Relaxed point defects in La8Ge5Bi (I-4)

Each is one defect in a periodic cell, named by the atoms that it adds and removes. Nearby atoms may have rearranged, and its site needn't be the most stable one. Unless it was free, the lattice is the bulk crystal's, which may come from another functional.

One interstitial N atom (Bi4Ge20La32N, net moment 1.5 μB), relaxed in r2SCAN with the lattice free:
57
Lattice="9.508 9.4458 -0.0022 0.054 -9.4974 -9.421 -19.0264 -18.8766 -18.8529" pbc="T T T"
Ge -12.985 -21.332 -27.109
La -8.843 -17.368 -25.318
La -13.688 -20.702 -24.21
La -7.676 -13.645 -22.977
Ge -8.241 -16.616 -22.408
La -11.144 -18.054 -21.829
Bi -14.264 -18.922 -21.242
La -4.148 -12.609 -20.548
Ge -11.858 -15.356 -20.031
Ge -7.177 -13.012 -20.041
La -8.831 -16.014 -19.471
La -10.145 -12.4 -19.454
Ge -9.529 -9.458 -18.827
La -12.41 -18.359 -18.296
La -6.554 -10.067 -18.274
Ge -15.445 -16.542 -17.697
Ge -3.498 -11.854 -17.675
La -12.591 -14.854 -17.064
La -6.316 -13.576 -17.125
Bi -9.451 -14.203 -16.541
La 0.711 -7.878 -15.909
La -10.122 -11.113 -15.751
Ge -7.068 -10.655 -15.357
Ge -2.331 -8.272 -15.355
La -4.106 -11.264 -14.756
La -5.354 -7.707 -14.757
Ge -14.279 -14.176 -14.158
La -1.658 -5.104 -13.511
La 1.887 -4.191 -13.485
Ge 1.268 -7.202 -12.974
N -9.599 -12.559 -12.918
Ge -11.242 -11.533 -12.901
La -8.025 -10.276 -12.48
La -1.651 -8.766 -12.416
Bi -4.81 -9.485 -11.811
La -5.359 -6.335 -11.196
La 5.491 -3.134 -11.192
Ge -2.31 -5.956 -10.654
Ge 2.556 -3.653 -10.536
La -0.505 -3.046 -10.329
La 0.675 -6.6 -10.024
Ge 0.015 -0.052 -9.468
La 2.96 -0.653 -8.88
La 6.598 0.524 -8.828
Ge -5.987 -7.109 -8.284
La -3.124 -5.383 -7.726
La 3.169 -4.156 -7.624
Bi 0.023 -4.781 -7.131
La -0.673 -1.672 -6.57
Ge 2.342 -1.227 -5.925
Ge 7.141 1.191 -5.932
La 4.168 1.754 -5.362
Ge -4.661 -4.753 -4.758
La 7.763 4.161 -4.147
Ge -1.213 -2.311 -3.576
La 1.62 -0.716 -2.985
La 4.131 3.079 -1.771

One interstitial H atom (Bi5Ge25HLa40, net moment 0.7 μB), relaxed in r2SCAN with the lattice free:
71
Lattice="-9.5163 0 0 0 9.5163 0 14.2744 -14.2744 -23.5929" pbc="T T T"
La 11.311 -13.686 -23.011
La 7.722 -5.358 -23.011
Ge 8.29 -11.895 -22.44
Ge 10.743 -7.149 -22.44
La 11.15 -10.181 -21.829
La 7.882 -8.862 -21.829
Bi 4.758 -9.522 -21.198
La 4.131 -6.361 -20.535
La 5.385 -3.166 -20.535
Ge 7.197 -6.041 -20.097
Ge 11.836 -3.487 -20.097
La 10.153 -6.572 -19.502
La 8.879 -2.955 -19.502
Ge 9.516 -9.522 -18.877
H 4.758 -4.764 -18.877
La 2.95 -10.159 -18.252
La 6.567 -8.885 -18.252
Ge 3.481 -7.203 -17.657
Ge 6.035 -2.325 -17.657
La 6.356 -5.391 -17.219
La 3.161 -4.137 -17.219
Bi 9.516 -4.764 -16.556
La 0.66 -7.888 -15.925
La 8.857 -1.64 -15.925
Ge 7.143 -8.296 -15.314
Ge 2.373 -1.232 -15.314
La 4.164 -7.728 -14.743
La 5.353 -1.8 -14.743
Ge 4.758 -4.764 -14.143
La 7.717 -5.371 -13.581
La 1.8 -4.157 -13.581
Ge 1.21 -7.146 -12.987
Ge -1.21 -2.381 -12.987
La 1.623 -0.666 -12.39
La -1.623 0.654 -12.39
Bi 4.758 -0.006 -11.786
La 4.102 -6.391 -11.199
La 5.414 -3.136 -11.199
Ge -2.379 -5.971 -10.618
Ge 2.379 -3.557 -10.618
La -0.616 -2.973 -10.05
La 0.616 2.962 -10.05
Ge 0 -0.006 -9.435
La 2.964 -0.617 -8.835
La -2.964 0.605 -8.835
Ge -3.55 -2.39 -8.266
Ge 3.55 2.379 -8.266
La 3.129 -4.104 -7.678
La -3.129 4.093 -7.678
Bi 0 4.753 -7.081
La -0.659 -1.635 -6.483
La 0.66 1.624 -6.483
Ge 2.374 -1.214 -5.895
Ge -2.374 1.203 -5.895
La -4.147 -1.8 -5.326
La -5.369 1.789 -5.326
Ge -4.758 4.753 -4.726
La -1.791 4.136 -4.111
La 1.791 5.369 -4.111
Ge 1.207 2.374 -3.543
Ge -1.207 7.132 -3.543
La 1.628 -0.662 -2.962
La -1.628 0.65 -2.962
Bi -4.758 -0.006 -2.375
La -5.418 3.13 -1.771
La -4.098 6.375 -1.771
Ge -2.383 3.543 -1.174
Ge -7.134 5.963 -1.174
La -8.909 2.953 -0.58
La -0.607 6.552 -0.58
Ge 0 -0.006 -0.018

One interstitial B atom (BBi5Ge25La40), relaxed in r2SCAN with the lattice free:
71
Lattice="-9.5115 -0.0082 -0.0476 0.0082 9.5051 0.039 14.161 14.1728 -23.5211" pbc="T T T"
La 11.104 14.797 -22.96
La 7.541 23.009 -22.88
Ge 8.152 16.486 -22.368
Ge 10.4 21.316 -22.33
La 7.716 19.491 -21.787
La 10.981 18.277 -21.745
Bi 4.621 18.804 -21.199
La 3.846 21.953 -20.921
La 5.303 15.622 -20.385
Ge 11.727 15.484 -20.061
Ge 6.877 12.896 -19.882
La 9.916 12.421 -19.424
La 8.801 16.03 -19.394
B 5.041 13.191 -18.81
Ge 9.459 18.972 -18.782
La 2.897 18.28 -18.239
La 6.445 19.699 -18.216
Ge 3.691 11.762 -17.838
Ge 6.008 16.681 -17.575
La 3.277 14.731 -17.317
La 6.479 13.699 -16.738
Bi 9.651 14.283 -16.469
La 0.64 11.12 -15.909
La 8.819 17.41 -15.857
Ge 7.143 10.727 -15.259
Ge 2.364 17.885 -15.257
La 4.142 11.276 -14.728
La 5.326 17.233 -14.688
Ge 4.763 14.241 -14.019
La 1.826 14.878 -13.57
La 7.771 13.665 -13.471
Ge 1.208 11.887 -12.972
Ge -1.213 16.647 -12.948
La 1.604 8.852 -12.364
La -1.64 10.156 -12.388
Bi 4.739 9.519 -11.753
La 4.09 12.638 -11.157
La 5.404 15.894 -11.136
Ge -2.395 13.046 -10.578
Ge 2.368 15.469 -10.568
La -0.639 6.534 -10.055
La 0.6 12.465 -10.028
Ge -0.024 9.502 -9.416
La 2.938 8.892 -8.808
La -2.992 10.114 -8.83
Ge -3.585 7.109 -8.278
Ge 3.522 11.888 -8.22
La 3.081 5.411 -7.665
La -3.155 13.587 -7.647
Bi -0.04 4.737 -7.085
La -0.698 7.862 -6.491
La 0.621 11.117 -6.457
Ge 2.329 8.283 -5.875
Ge -2.415 10.687 -5.879
La -4.191 7.69 -5.33
La -5.418 11.274 -5.319
Ge -4.806 4.727 -4.743
La -1.844 4.106 -4.122
La 1.74 5.335 -4.098
Ge 1.145 2.345 -3.55
Ge -1.261 7.097 -3.563
La 1.576 8.822 -2.939
La -1.688 10.122 -2.946
Bi -4.824 9.473 -2.356
La -5.476 3.099 -1.783
La -4.163 6.346 -1.759
Ge -2.437 3.523 -1.177
Ge -7.178 5.903 -1.205
La -8.969 2.856 -0.603
La -0.652 6.445 -0.648
Ge -0.056 9.422 -0.074

One interstitial O atom (Bi5Ge25La40O, net moment 1.2 μB), relaxed in r2SCAN with the lattice free:
71
Lattice="-9.5559 0 0 0 9.5559 0 14.3339 -14.3339 -23.5483" pbc="T T T"
La 11.367 -13.747 -22.967
La 7.75 -5.371 -22.967
Ge 8.303 -11.938 -22.41
Ge 10.814 -7.18 -22.41
La 11.208 -10.218 -21.801
La 7.909 -8.9 -21.801
Bi 4.78 -9.559 -21.16
La 4.153 -6.383 -20.423
La 5.408 -3.18 -20.423
Ge 7.303 -6.165 -20.127
Ge 11.814 -3.397 -20.127
La 10.195 -6.612 -19.47
La 8.922 -2.95 -19.47
Ge 9.558 -9.559 -18.844
O 4.78 -4.781 -18.844
La 2.95 -10.195 -18.217
La 6.611 -8.923 -18.217
Ge 3.396 -7.303 -17.56
Ge 6.165 -2.259 -17.56
La 6.382 -5.409 -17.264
La 3.179 -4.154 -17.264
Bi 9.558 -4.781 -16.528
La 0.662 -7.91 -15.886
La 8.899 -1.652 -15.886
Ge 7.179 -8.303 -15.278
Ge 2.382 -1.259 -15.278
La 4.191 -7.75 -14.72
La 5.37 -1.812 -14.72
Ge 4.78 -4.781 -14.12
La 7.743 -5.379 -13.573
La 1.818 -4.184 -13.573
Ge 1.224 -7.177 -12.953
Ge -1.219 -2.386 -12.953
La 1.643 -0.671 -12.374
La -1.638 0.664 -12.374
Bi 4.78 -0.003 -11.759
La 4.124 -6.419 -11.184
La 5.437 -3.143 -11.184
Ge -2.389 -5.997 -10.605
Ge 2.394 -3.566 -10.605
La -0.605 -2.977 -10.033
La 0.61 2.97 -10.033
Ge 0.003 -0.003 -9.412
La 2.974 -0.607 -8.819
La -2.969 0.601 -8.819
Ge -3.554 -2.398 -8.252
Ge 3.559 2.392 -8.252
La 3.14 -4.123 -7.673
La -3.135 4.117 -7.673
Bi 0.003 4.775 -7.07
La -0.656 -1.644 -6.466
La 0.661 1.637 -6.466
Ge 2.386 -1.224 -5.887
Ge -2.381 1.218 -5.887
La -4.171 -1.81 -5.32
La -5.38 1.804 -5.32
Ge -4.775 4.775 -4.727
La -1.802 4.167 -4.106
La 1.807 5.382 -4.106
Ge 1.218 2.384 -3.534
Ge -1.213 7.166 -3.534
La 1.641 -0.66 -2.955
La -1.636 0.653 -2.955
Bi -4.775 -0.003 -2.38
La -5.443 3.134 -1.765
La -4.108 6.416 -1.765
Ge -2.393 3.554 -1.186
Ge -7.158 5.996 -1.186
La -8.956 2.96 -0.566
La -0.595 6.59 -0.566
Ge 0.003 -0.003 -0.019

One interstitial Zn atom (Bi5Ge25La40Zn, net moment 1 μB), relaxed in r2SCAN with the lattice free:
71
Lattice="-9.4996 0 0 0 9.4996 0 14.2495 -14.2494 -23.7129" pbc="T T T"
La 11.406 -13.503 -23.335
La 7.599 -5.503 -23.335
Ge 8.349 -11.975 -22.502
Ge 10.655 -7.03 -22.502
La 11.098 -10.102 -21.885
La 7.907 -8.904 -21.885
Bi 4.752 -9.503 -21.347
Zn 9.502 -4.753 -21.347
La 4.153 -6.348 -20.808
La 5.351 -3.157 -20.808
Ge 7.225 -5.906 -20.191
Ge 11.779 -3.6 -20.191
La 10.252 -6.656 -19.359
La 8.752 -2.85 -19.359
Ge 9.502 -9.503 -18.853
La 2.962 -10.159 -18.342
La 6.543 -8.847 -18.342
Ge 3.625 -7.144 -17.828
Ge 5.879 -2.362 -17.828
La 6.37 -5.391 -17.234
La 3.134 -4.115 -17.234
Bi 9.502 -4.753 -16.521
La 0.637 -7.903 -15.916
La 8.867 -1.603 -15.916
Ge 7.121 -8.297 -15.377
Ge 2.383 -1.209 -15.377
La 4.141 -7.712 -14.86
La 5.364 -1.794 -14.86
Ge 4.752 -4.753 -14.252
La 7.704 -5.364 -13.61
La 1.8 -4.142 -13.61
Ge 1.217 -7.123 -13.017
Ge -1.212 -2.382 -13.017
La 1.617 -0.651 -12.44
La -1.612 0.645 -12.44
Bi 4.752 -0.003 -11.875
La 4.086 -6.385 -11.265
La 5.419 -3.121 -11.265
Ge -2.386 -5.958 -10.658
Ge 2.391 -3.548 -10.658
La -0.607 -2.969 -10.082
La 0.612 2.963 -10.082
Ge 0.003 -0.003 -9.49
La 2.969 -0.613 -8.898
La -2.964 0.607 -8.898
Ge -3.542 -2.391 -8.322
Ge 3.547 2.385 -8.322
La 3.12 -4.087 -7.716
La -3.115 4.08 -7.716
Bi 0.003 4.747 -7.106
La -0.645 -1.618 -6.54
La 0.65 1.612 -6.54
Ge 2.382 -1.217 -5.964
Ge -2.377 1.211 -5.964
La -4.136 -1.801 -5.371
La -5.358 1.795 -5.371
Ge -4.747 4.747 -4.729
La -1.789 4.135 -4.121
La 1.794 5.358 -4.121
Ge 1.208 2.378 -3.604
Ge -1.203 7.116 -3.604
La 1.602 -0.638 -3.064
La -1.597 0.632 -3.064
Bi -4.747 -0.003 -2.459
La -5.385 3.129 -1.746
La -4.109 6.365 -1.746
Ge -2.356 3.62 -1.153
Ge -7.139 5.874 -1.153
La -8.841 2.956 -0.638
La -0.653 6.537 -0.638
Ge 0.003 -0.003 -0.127

One interstitial Cl atom (Bi5ClGe25La40, net moment 1.9 μB), relaxed in r2SCAN with the lattice free:
71
Lattice="-9.5657 0 0 0 9.5657 0 14.3486 -14.3487 -23.5941" pbc="T T T"
La 11.469 -13.68 -23.079
La 7.668 -5.458 -23.079
Ge 8.18 -11.798 -22.495
Ge 10.956 -7.34 -22.495
La 11.239 -10.254 -21.826
La 7.897 -8.884 -21.826
Bi 4.785 -9.569 -21.24
Cl 9.568 -4.786 -21.24
La 4.101 -6.457 -20.654
La 5.47 -3.115 -20.654
Ge 7.014 -6.174 -19.985
Ge 12.122 -3.398 -19.985
La 10.24 -6.687 -19.4
La 8.896 -2.885 -19.4
Ge 9.568 -9.569 -18.815
La 2.981 -10.196 -18.257
La 6.59 -8.942 -18.257
Ge 3.528 -7.171 -17.691
Ge 6.043 -2.402 -17.691
La 6.436 -5.454 -17.125
La 3.135 -4.118 -17.125
Bi 9.568 -4.786 -16.518
La 0.649 -7.94 -15.865
La 8.922 -1.632 -15.865
Ge 7.173 -8.342 -15.309
Ge 2.398 -1.23 -15.309
La 4.17 -7.756 -14.762
La 5.401 -1.816 -14.762
Ge 4.785 -4.786 -14.158
La 7.757 -5.392 -13.551
La 1.814 -4.18 -13.551
Ge 1.232 -7.173 -12.964
Ge -1.227 -2.399 -12.964
La 1.639 -0.653 -12.385
La -1.634 0.646 -12.385
Bi 4.785 -0.003 -11.799
La 4.138 -6.417 -11.19
La 5.432 -3.155 -11.19
Ge -2.385 -6.021 -10.619
Ge 2.39 -3.552 -10.619
La -0.607 -2.981 -10.04
La 0.612 2.975 -10.04
Ge 0.003 -0.003 -9.443
La 2.98 -0.613 -8.845
La -2.975 0.606 -8.845
Ge -3.546 -2.391 -8.266
Ge 3.551 2.384 -8.266
La 3.154 -4.139 -7.695
La -3.149 4.133 -7.695
Bi 0.003 4.78 -7.086
La -0.647 -1.64 -6.5
La 0.652 1.633 -6.5
Ge 2.399 -1.233 -5.921
Ge -2.394 1.227 -5.921
La -4.174 -1.815 -5.334
La -5.386 1.808 -5.334
Ge -4.78 4.78 -4.727
La -1.81 4.164 -4.123
La 1.815 5.395 -4.123
Ge 1.23 2.392 -3.576
Ge -1.225 7.167 -3.576
La 1.631 -0.649 -3.02
La -1.626 0.643 -3.02
Bi -4.78 -0.003 -2.368
La -5.448 3.129 -1.76
La -4.112 6.43 -1.761
Ge -2.396 3.522 -1.195
Ge -7.165 6.037 -1.195
La -8.937 2.975 -0.628
La -0.624 6.584 -0.628
Ge 0.003 -0.003 -0.071

One interstitial F atom (Bi5FGe25La40, net moment 1.5 μB), relaxed in r2SCAN with the lattice free:
71
Lattice="-9.5431 0 0 0 9.5431 0 14.3147 -14.3148 -23.558" pbc="T T T"
Ge 4.774 -4.775 -23.531
La 11.351 -13.717 -22.965
La 7.74 -5.375 -22.965
Ge 8.278 -11.926 -22.405
Ge 10.813 -7.167 -22.405
La 11.18 -10.207 -21.809
La 7.912 -8.885 -21.809
Bi 4.774 -9.546 -21.19
La 4.113 -6.43 -20.534
La 5.435 -3.119 -20.534
Ge 7.259 -6.13 -20.098
Ge 11.832 -3.42 -20.098
La 10.19 -6.599 -19.467
La 8.901 -2.95 -19.467
Ge 9.546 -9.546 -18.851
F 4.774 -4.775 -18.851
La 2.95 -10.191 -18.236
La 6.598 -8.902 -18.236
Ge 3.419 -7.26 -17.605
Ge 6.129 -2.29 -17.605
La 6.43 -5.436 -17.169
La 3.119 -4.113 -17.169
Bi 9.546 -4.775 -16.512
La 0.664 -7.912 -15.894
La 8.885 -1.637 -15.894
Ge 7.166 -8.279 -15.298
Ge 2.382 -1.271 -15.298
La 4.174 -7.741 -14.737
La 5.375 -1.809 -14.737
Ge 4.774 -4.775 -14.172
La 7.736 -5.379 -13.547
La 1.812 -4.171 -13.547
Ge 1.22 -7.164 -12.962
Ge -1.215 -2.385 -12.962
La 1.633 -0.665 -12.381
La -1.628 0.658 -12.381
Bi 4.774 -0.003 -11.776
La 4.12 -6.41 -11.182
La 5.428 -3.14 -11.182
Ge -2.386 -5.99 -10.602
Ge 2.391 -3.559 -10.602
La -0.61 -2.973 -10.032
La 0.615 2.967 -10.032
Ge 0.003 -0.003 -9.422
La 2.973 -0.614 -8.825
La -2.968 0.607 -8.825
Ge -3.55 -2.39 -8.256
Ge 3.555 2.384 -8.256
La 3.143 -4.121 -7.669
La -3.138 4.115 -7.669
Bi 0.003 4.768 -7.072
La -0.651 -1.634 -6.475
La 0.656 1.628 -6.475
Ge 2.387 -1.222 -5.889
Ge -2.382 1.216 -5.889
La -4.158 -1.805 -5.32
La -5.38 1.798 -5.32
Ge -4.769 4.768 -4.723
La -1.799 4.156 -4.113
La 1.804 5.381 -4.113
Ge 1.218 2.38 -3.542
Ge -1.213 7.157 -3.542
La 1.638 -0.658 -2.962
La -1.632 0.651 -2.962
Bi -4.769 -0.003 -2.369
La -5.431 3.138 -1.764
La -4.108 6.398 -1.764
Ge -2.387 3.551 -1.183
Ge -7.151 5.986 -1.183
La -8.937 2.959 -0.598
La -0.601 6.578 -0.598

One interstitial He atom (Bi5Ge25HeLa40, net moment 1.5 μB), relaxed in r2SCAN with the lattice free:
71
Lattice="-9.5125 0 0 0 9.5125 0 14.2687 -14.2687 -23.6008" pbc="T T T"
La 11.346 -13.661 -23.021
La 7.689 -5.385 -23.021
Ge 8.256 -11.855 -22.45
Ge 10.779 -7.191 -22.45
La 11.155 -10.209 -21.848
La 7.88 -8.837 -21.848
Bi 4.761 -9.523 -21.253
He 9.517 -4.767 -21.253
La 4.075 -6.404 -20.658
La 5.447 -3.129 -20.658
Ge 7.093 -6.028 -20.056
Ge 11.941 -3.505 -20.056
La 10.136 -6.595 -19.485
La 8.899 -2.938 -19.485
Ge 9.517 -9.523 -18.885
La 2.969 -10.144 -18.288
La 6.553 -8.902 -18.288
Ge 3.535 -7.142 -17.715
Ge 5.987 -2.392 -17.715
La 6.384 -5.422 -17.13
La 3.138 -4.111 -17.13
Bi 9.517 -4.767 -16.541
La 0.654 -7.9 -15.923
La 8.868 -1.633 -15.923
Ge 7.138 -8.313 -15.341
Ge 2.384 -1.22 -15.341
La 4.143 -7.732 -14.773
La 5.379 -1.802 -14.773
Ge 4.761 -4.767 -14.173
La 7.725 -5.379 -13.569
La 1.797 -4.155 -13.569
Ge 1.217 -7.145 -12.997
Ge -1.208 -2.388 -12.997
La 1.627 -0.664 -12.405
La -1.617 0.644 -12.405
Bi 4.761 -0.01 -11.81
La 4.111 -6.387 -11.211
La 5.411 -3.146 -11.211
Ge -2.371 -5.977 -10.627
Ge 2.381 -3.556 -10.627
La -0.612 -2.975 -10.056
La 0.622 2.954 -10.056
Ge 0.005 -0.01 -9.452
La 2.97 -0.627 -8.849
La -2.96 0.606 -8.849
Ge -3.541 -2.387 -8.278
Ge 3.55 2.366 -8.278
La 3.141 -4.116 -7.694
La -3.131 4.096 -7.694
Bi 0.005 4.746 -7.095
La -0.649 -1.632 -6.5
La 0.659 1.611 -6.5
Ge 2.383 -1.223 -5.908
Ge -2.373 1.202 -5.908
La -4.139 -1.803 -5.336
La -5.363 1.782 -5.336
Ge -4.751 4.746 -4.732
La -1.786 4.128 -4.131
La 1.796 5.364 -4.131
Ge 1.215 2.369 -3.563
Ge -1.205 7.123 -3.563
La 1.628 -0.659 -2.982
La -1.618 0.639 -2.982
Bi -4.751 -0.01 -2.364
La -5.407 3.123 -1.775
La -4.096 6.369 -1.775
Ge -2.376 3.52 -1.19
Ge -7.126 5.972 -1.19
La -8.887 2.954 -0.617
La -0.616 6.538 -0.617
Ge 0.005 -0.01 -0.02

One interstitial P atom (Bi5Ge25La40P, net moment 1.2 μB), relaxed in r2SCAN with the lattice free:
71
Lattice="-9.5162 -0.0269 0.0073 0.0273 9.6292 0.0047 -14.2153 14.3915 -23.6035" pbc="T T T"
La -17.211 15.027 -22.998
La -20.757 23.349 -22.872
Ge -20.052 16.789 -22.54
Ge -17.773 21.601 -22.436
La -20.6 19.689 -22.023
La -17.329 18.578 -21.917
Bi -14.243 19.188 -21.27
La -15.063 12.719 -20.683
La -13.596 16.146 -20.619
Ge -21.645 21.791 -20.206
Ge -16.562 15.604 -20.061
P -20.926 14.271 -20.017
La -18.553 12.613 -19.509
La -19.425 16.462 -19.477
Ge -18.949 19.295 -18.698
La -16.011 18.651 -18.229
La -12.452 19.672 -18.169
Ge -15.5 12.027 -17.696
Ge -13.146 16.768 -17.642
La -12.576 13.676 -17.345
La -15.884 15.065 -17.106
Bi -19.028 14.422 -16.482
La -18.366 11.274 -15.912
La -10.12 17.576 -15.873
Ge -11.863 10.818 -15.277
Ge -16.629 18 -15.283
La -14.847 11.433 -14.761
La -13.65 17.36 -14.702
Ge -14.263 14.39 -14.143
La -11.307 13.805 -13.569
La -17.228 14.997 -13.523
Ge -8.279 12.009 -12.965
Ge -10.709 16.828 -12.957
La -7.863 8.953 -12.383
La -11.143 10.265 -12.366
Bi -14.264 9.595 -11.766
La -14.896 12.764 -11.175
La -13.602 16.048 -11.169
Ge -11.87 13.17 -10.619
Ge -7.112 15.674 -10.612
La -10.117 6.621 -10.033
La -8.892 12.589 -10.038
Ge -9.505 9.604 -9.437
La -6.539 8.993 -8.822
La -12.47 10.215 -8.813
Ge -13.038 7.203 -8.254
Ge -5.964 12.002 -8.255
La -6.36 5.433 -7.71
La -12.639 13.775 -7.704
Bi -9.516 4.787 -7.099
La -10.158 7.946 -6.478
La -8.841 11.255 -6.491
Ge -7.132 8.372 -5.893
Ge -11.865 10.823 -5.884
La -4.145 7.792 -5.333
La -5.333 11.439 -5.33
Ge -4.739 4.801 -4.756
La -7.714 5.403 -4.172
La -11.29 4.17 -4.14
Ge -8.298 2.377 -3.571
Ge -10.716 7.195 -3.544
La -7.859 8.945 -2.954
La -11.121 10.254 -2.959
Bi -4.74 9.596 -2.348
La -5.4 3.121 -1.857
La -4.068 6.466 -1.807
Ge -7.107 6.021 -1.266
Ge -2.374 3.599 -1.219
La -8.914 2.956 -0.637
La -0.544 6.661 -0.611
Ge -9.52 -0.005 -0.012

One interstitial C atom (Bi5CGe25La40, net moment 1 μB), relaxed in r2SCAN with the lattice free:
71
Lattice="-9.5756 -0.0525 0.0017 0.0525 9.5096 0.0117 -14.2808 14.1564 -23.5821" pbc="T T T"
La -17.228 14.693 -22.967
La -20.815 23.035 -23.036
Ge -20.255 16.513 -22.43
Ge -17.82 21.226 -22.443
La -17.393 18.22 -21.812
La -20.696 19.52 -21.775
Bi -14.263 18.915 -21.199
La -13.61 15.796 -20.655
La -14.854 12.487 -20.304
Ge -21.396 13.003 -20.133
Ge -16.644 15.269 -20.025
La -18.515 12.255 -19.519
La -19.687 15.868 -19.491
Ge -19.159 18.819 -18.866
La -16.204 17.977 -18.252
La -12.591 19.681 -18.159
Ge -16.096 11.42 -17.781
Ge -13.088 16.588 -17.699
C -14.385 12.364 -17.623
La -12.424 13.562 -17.154
La -15.763 14.484 -17.1
Bi -18.92 14.173 -16.454
La -10.168 17.327 -15.897
La -18.465 11.011 -15.833
Ge -11.862 10.569 -15.25
Ge -16.691 17.691 -15.249
La -14.823 11.291 -15.004
La -13.702 17.127 -14.759
Ge -14.257 14.176 -14.032
La -11.276 13.604 -13.507
La -17.244 14.802 -13.518
Ge -8.322 11.862 -12.919
Ge -10.693 16.58 -12.929
La -7.849 8.845 -12.372
La -11.173 10.094 -12.327
Bi -14.308 9.453 -11.821
La -14.95 12.553 -11.221
La -13.596 15.839 -11.176
Ge -11.905 12.985 -10.563
Ge -7.065 15.462 -10.561
La -10.129 6.51 -10.007
La -8.889 12.43 -9.989
Ge -9.514 9.464 -9.396
La -6.529 8.876 -8.821
La -12.498 10.06 -8.813
Ge -13.097 7.066 -8.252
Ge -5.919 11.869 -8.258
La -6.408 5.387 -7.648
La -12.616 13.545 -7.638
Bi -9.539 4.712 -7.044
La -10.157 7.861 -6.425
La -8.867 11.067 -6.434
Ge -7.113 8.25 -5.886
Ge -11.908 10.681 -5.883
La -4.116 7.695 -5.319
La -5.328 11.291 -5.319
Ge -4.752 4.736 -4.712
La -11.349 4.082 -4.086
La -7.73 5.34 -4.085
Ge -8.321 2.358 -3.531
Ge -10.75 7.058 -3.505
La -7.886 8.837 -2.964
La -11.133 10.09 -2.954
Bi -4.716 9.487 -2.379
La -5.419 3.093 -1.756
La -4.078 6.358 -1.769
Ge -2.385 3.513 -1.162
Ge -7.135 5.936 -1.147
La -8.948 2.942 -0.607
La -0.558 6.589 -0.529
Ge -9.566 -0.024 -0.016
